Relaxed structures: I41/a CaWO4(001) on Fm-3m CaF2(110)

3 cells of CaWO4(001) on 4 of CaF2(110), with [110] along [1-10]; the film is strained by +3.9% and −2.0% in the plane and −0.4% along its normal. The learned potential PET-MAD placed the film on the substrate, for up to three pairs of terminations. DFT then relaxed up to 6 Å on each side of the interface, with the rest of the substrate held and the rest of the film rigid, and the same atoms of each slab alone.

The interface (61 Ca, 80 F, 84 O and 21 W atoms), relaxed in r2SCAN+rVV10:
246
Lattice="-7.6747 0 0 -3.8374 -10.8537 0 0 0 51.2" pbc="T T F"
F -7.672 -9.428 6.604
F -3.835 -9.428 6.604
F -7.671 -6.854 6.612
F -3.834 -6.854 6.612
F -7.672 -4.001 6.604
F -3.835 -4.001 6.604
F -7.671 -1.427 6.612
F -3.834 -1.427 6.612
Ca -9.591 -8.141 6.792
Ca -5.753 -8.141 6.792
Ca -5.753 -2.714 6.792
Ca -1.916 -2.714 6.792
Ca -7.673 -5.427 8.463
Ca -3.836 -5.427 8.463
Ca -7.673 0 8.463
Ca -3.836 0 8.463
F -9.591 -9.505 8.566
F -5.754 -9.505 8.566
F -9.591 -6.776 8.568
F -5.754 -6.776 8.568
F -5.754 -4.078 8.566
F -1.917 -4.078 8.566
F -5.754 -1.349 8.568
F -1.916 -1.349 8.568
F -7.673 -9.499 10.45
F -3.836 -9.499 10.45
F -7.673 -4.072 10.45
F -3.836 -4.072 10.45
Ca -9.593 -8.14 10.486
Ca -5.755 -8.14 10.486
F -7.674 -6.783 10.451
F -3.836 -6.783 10.451
Ca -5.755 -2.713 10.486
Ca -1.918 -2.713 10.486
F -7.674 -1.356 10.451
F -3.836 -1.356 10.451
F -9.593 -9.497 12.38
F -5.756 -9.497 12.38
F -9.593 -6.784 12.38
F -5.756 -6.784 12.38
Ca -7.675 -5.427 12.38
Ca -3.837 -5.427 12.38
F -5.756 -4.07 12.38
F -1.919 -4.07 12.38
F -5.756 -1.357 12.38
F -1.919 -1.357 12.38
Ca -3.837 0 12.38
Ca 0 0 12.38
F -7.675 -9.497 14.299
F -3.837 -9.497 14.299
Ca -9.593 -8.14 14.299
Ca -5.756 -8.14 14.299
F -7.675 -6.784 14.299
F -3.837 -6.784 14.299
F -7.675 -4.07 14.299
F -3.837 -4.07 14.299
Ca -5.756 -2.713 14.299
Ca -1.919 -2.713 14.299
F -7.675 -1.357 14.299
F -3.837 -1.357 14.299
F -9.593 -9.497 16.217
F -5.756 -9.497 16.217
F -9.593 -6.784 16.217
F -5.756 -6.784 16.217
Ca -7.675 -5.427 16.217
Ca -3.837 -5.427 16.217
F -5.756 -4.07 16.217
F -1.919 -4.07 16.217
F -5.756 -1.357 16.217
F -1.919 -1.357 16.217
Ca -3.837 0 16.217
Ca 0 0 16.217
F -7.675 -9.497 18.136
F -3.837 -9.497 18.136
Ca -9.593 -8.14 18.136
Ca -5.756 -8.14 18.136
F -7.675 -6.784 18.136
F -3.837 -6.784 18.136
F -7.675 -4.07 18.136
F -3.837 -4.07 18.136
Ca -5.756 -2.713 18.136
Ca -1.919 -2.713 18.136
F -7.675 -1.357 18.136
F -3.837 -1.357 18.136
Ca -11.484 -10.845 20.028
Ca -7.698 -10.848 20.024
F -9.594 -9.493 20.032
F -5.752 -9.524 20.028
F -5.76 -6.785 19.998
F -1.918 -4.053 20.019
F -5.752 -1.373 20.01
F -9.594 -6.776 20.115
Ca -7.688 -5.424 20.084
Ca -3.825 -5.424 20.086
F -5.755 -4.091 20.085
F -1.916 -1.342 20.132
F -7.695 -9.458 21.876
F -3.814 -9.429 21.891
Ca -5.76 -8.166 21.902
Ca -5.761 -2.781 21.919
Ca -9.584 -8.065 22.032
F -7.48 -6.742 22.047
F -4.051 -6.723 22.047
F -7.827 -4.028 21.999
F -3.675 -4.025 22.005
Ca -1.908 -2.638 22.03
F -7.501 -1.303 22.02
F -3.993 -1.33 22.025
F -9.605 -6.397 23.458
F -5.757 -4.218 23.528
F -1.882 -1.191 23.736
Ca -7.651 -10.75 23.758
Ca -3.855 -10.689 23.765
F -5.802 -9.349 23.837
F -9.55 -9.417 23.886
Ca -3.845 -5.35 23.946
Ca -7.66 -5.383 23.964
F -1.912 -4.077 24.556
F -5.713 -6.479 24.73
F -5.827 -0.987 24.707
O -3.357 -7.339 25.812
O -8.177 -6.919 25.841
O -7.191 -4.026 25.92
O -4.289 -3.678 25.865
O -4.31 -10.569 26.003
O -3.354 -0.187 25.986
W -9.598 -7.254 26.835
Ca -5.743 -7.296 26.775
Ca -1.893 -3.685 26.775
Ca -5.75 -0.126 26.814
W -5.734 -3.751 26.88
W -1.906 -0.025 26.992
O -9.279 -8.833 27.663
O -2.212 -5.766 27.818
O -6.015 -2.204 27.771
O -1.585 -1.597 27.803
O -6.039 -9.372 27.92
O -5.465 -5.236 27.863
O -4.078 -7.679 28.623
O -7.414 -6.951 28.633
O -3.541 -3.323 28.636
O -4.076 -0.439 28.647
O -11.237 -10.573 28.66
O -7.944 -4.05 28.656
Ca -7.722 -9.098 29.596
Ca -3.814 -5.506 29.599
Ca -7.639 -1.903 29.603
W -3.839 -9.114 29.66
W -7.667 -5.505 29.653
W -3.82 -1.891 29.663
O -5.313 -9.419 30.632
O -10.005 -8.801 30.582
O -9.153 -5.818 30.612
O -6.181 -5.197 30.614
O -5.319 -2.203 30.6
O -2.328 -1.576 30.608
O -8.114 -10.611 31.42
O -7.214 -7.633 31.417
O -4.276 -6.993 31.42
O -3.377 -4.015 31.417
O -8.114 -3.375 31.42
O -7.214 -0.397 31.417
Ca -9.585 -7.314 32.43
W -5.746 -7.313 32.39
Ca -5.748 -3.696 32.43
W -1.909 -3.696 32.39
W -5.746 -0.078 32.39
Ca -1.91 -0.078 32.43
O -9.937 -9.498 33.403
O -5.399 -8.748 33.404
O -6.1 -5.88 33.403
O -9.237 -5.13 33.404
O -2.262 -2.262 33.403
O -5.399 -1.512 33.404
O -7.315 -10.556 34.233
O -8.021 -7.692 34.235
O -3.477 -6.938 34.233
O -4.184 -4.074 34.235
O -7.315 -3.32 34.233
O -0.346 -0.456 34.235
W -7.665 -9.124 35.247
Ca -3.828 -9.124 35.207
Ca -7.665 -5.506 35.207
W -3.828 -5.506 35.247
W -7.665 -1.888 35.247
Ca -3.828 -1.888 35.207
O -9.134 -9.444 36.219
O -6.194 -8.8 36.213
O -5.297 -5.827 36.219
O -2.357 -5.182 36.213
O -1.46 -2.209 36.219
O -6.194 -1.564 36.213
O -4.276 -10.611 37.029
O -3.377 -7.633 37.026
O -8.114 -6.993 37.029
O -7.214 -4.015 37.026
O -4.276 -3.375 37.029
O -3.377 -0.397 37.026
W -9.583 -7.313 38
Ca -5.748 -7.314 38.039
W -5.746 -3.696 38
Ca -1.91 -3.696 38.039
Ca -5.748 -0.078 38.039
W -1.909 -0.078 38
O -6.1 -9.498 39.012
O -9.237 -8.748 39.013
O -2.262 -5.88 39.012
O -5.399 -5.13 39.013
O -6.1 -2.262 39.012
O -1.562 -1.512 39.013
O -11.198 -10.529 39.887
O -4.139 -7.715 39.89
O -7.361 -6.911 39.887
O -7.977 -4.097 39.89
O -3.523 -3.293 39.887
O -4.139 -0.479 39.89
Ca -7.669 -9.123 40.849
Ca -3.831 -5.505 40.849
Ca -7.669 -1.887 40.849
W -3.831 -9.124 40.932
W -7.669 -5.506 40.932
W -3.831 -1.888 40.932
O -5.399 -9.378 41.8
O -9.94 -8.859 41.797
O -9.236 -5.761 41.8
O -6.103 -5.241 41.797
O -5.399 -2.143 41.8
O -2.266 -1.623 41.797
O -7.981 -10.71 42.686
O -7.359 -7.52 42.676
O -4.143 -7.092 42.686
O -3.521 -3.902 42.676
O -7.981 -3.474 42.686
O -7.359 -0.284 42.676
Ca -9.59 -7.31 43.545
W -5.753 -7.309 43.535
Ca -5.753 -3.692 43.545
W -1.915 -3.691 43.535
W -5.753 -0.073 43.535
Ca -1.915 -0.075 43.545
O -5.608 -8.739 44.548
O -9.446 -5.121 44.548
O -5.608 -1.503 44.548
O -9.738 -9.499 44.551
O -5.901 -5.881 44.551
O -2.063 -2.263 44.551

The strained slab of I41/a CaWO4(001) alone (21 Ca, 84 O and 21 W atoms), relaxed in r2SCAN+rVV10:
126
Lattice="-7.6747 0 0 -3.8374 -10.8537 0 0 0 32" pbc="T T F"
O -4.303 -10.707 6.66
O -3.348 -7.538 6.661
O -8.141 -7.09 6.66
O -7.186 -3.921 6.661
O -4.303 -3.472 6.66
O -3.348 -0.303 6.661
W -9.581 -7.316 7.646
W -5.744 -3.698 7.646
W -1.906 -0.08 7.646
Ca -5.742 -7.317 7.691
Ca -1.904 -3.699 7.691
Ca -5.742 -0.081 7.691
O -6.049 -9.403 8.577
O -9.273 -8.847 8.574
O -2.212 -5.786 8.577
O -5.435 -5.229 8.574
O -6.049 -2.168 8.577
O -1.598 -1.611 8.574
O -11.21 -10.572 9.448
O -4.109 -7.68 9.449
O -7.373 -6.955 9.448
O -7.947 -4.062 9.449
O -3.535 -3.337 9.448
O -4.109 -0.444 9.449
Ca -7.659 -9.126 10.386
Ca -3.822 -5.508 10.386
Ca -7.659 -1.89 10.386
W -3.819 -9.126 10.46
W -7.657 -5.508 10.46
W -3.819 -1.89 10.46
O -5.309 -9.447 11.404
O -10.002 -8.807 11.401
O -9.146 -5.829 11.404
O -6.164 -5.189 11.401
O -5.309 -2.211 11.404
O -2.327 -1.571 11.401
O -8.104 -10.616 12.223
O -7.205 -7.639 12.22
O -4.267 -6.998 12.223
O -3.367 -4.021 12.22
O -8.104 -3.381 12.223
O -7.205 -0.403 12.22
Ca -9.575 -7.32 13.233
W -5.737 -7.319 13.194
Ca -5.738 -3.702 13.233
W -1.899 -3.701 13.194
W -5.737 -0.084 13.194
Ca -1.901 -0.084 13.233
O -9.927 -9.504 14.206
O -5.39 -8.753 14.207
O -6.09 -5.886 14.206
O -9.227 -5.135 14.207
O -2.253 -2.268 14.206
O -5.39 -1.518 14.207
O -7.305 -10.562 15.036
O -8.011 -7.697 15.039
O -3.468 -6.944 15.036
O -4.174 -4.08 15.039
O -7.305 -3.326 15.036
O -0.337 -0.462 15.039
Ca -3.818 -9.13 16.01
Ca -7.656 -5.512 16.01
Ca -3.818 -1.894 16.01
W -7.656 -9.13 16.05
W -3.819 -5.512 16.05
W -7.656 -1.894 16.05
O -9.125 -9.45 17.022
O -6.184 -8.806 17.017
O -5.287 -5.832 17.022
O -2.347 -5.188 17.017
O -1.45 -2.214 17.022
O -6.184 -1.57 17.017
O -4.267 -10.616 17.833
O -3.367 -7.639 17.83
O -8.104 -6.998 17.833
O -7.205 -4.021 17.83
O -4.267 -3.381 17.833
O -3.367 -0.403 17.83
W -9.574 -7.319 18.803
Ca -5.738 -7.32 18.843
W -5.737 -3.701 18.803
Ca -1.901 -3.702 18.843
Ca -5.738 -0.084 18.843
W -1.899 -0.084 18.803
O -6.09 -9.504 19.815
O -9.227 -8.753 19.816
O -2.253 -5.886 19.815
O -5.39 -5.135 19.816
O -6.09 -2.268 19.815
O -1.552 -1.518 19.816
O -11.189 -10.535 20.691
O -4.13 -7.721 20.693
O -7.351 -6.917 20.691
O -7.967 -4.103 20.693
O -3.514 -3.299 20.691
O -4.13 -0.485 20.693
Ca -7.659 -9.129 21.652
W -3.822 -9.129 21.735
W -7.659 -5.511 21.735
Ca -3.822 -5.511 21.652
Ca -7.659 -1.893 21.652
W -3.822 -1.894 21.735
O -5.389 -9.384 22.603
O -9.931 -8.864 22.601
O -9.226 -5.766 22.603
O -6.093 -5.247 22.601
O -5.389 -2.148 22.603
O -2.256 -1.629 22.601
O -7.971 -10.716 23.49
O -7.349 -7.526 23.479
O -4.134 -7.098 23.49
O -3.512 -3.908 23.479
O -7.971 -3.48 23.49
O -7.349 -0.29 23.479
Ca -9.581 -7.316 24.348
W -5.743 -7.315 24.338
Ca -5.743 -3.698 24.348
W -1.906 -3.697 24.338
W -5.743 -0.079 24.338
Ca -1.906 -0.08 24.348
O -9.729 -9.505 25.354
O -5.599 -8.745 25.351
O -5.891 -5.887 25.354
O -9.436 -5.127 25.351
O -2.054 -2.269 25.354
O -5.599 -1.509 25.351
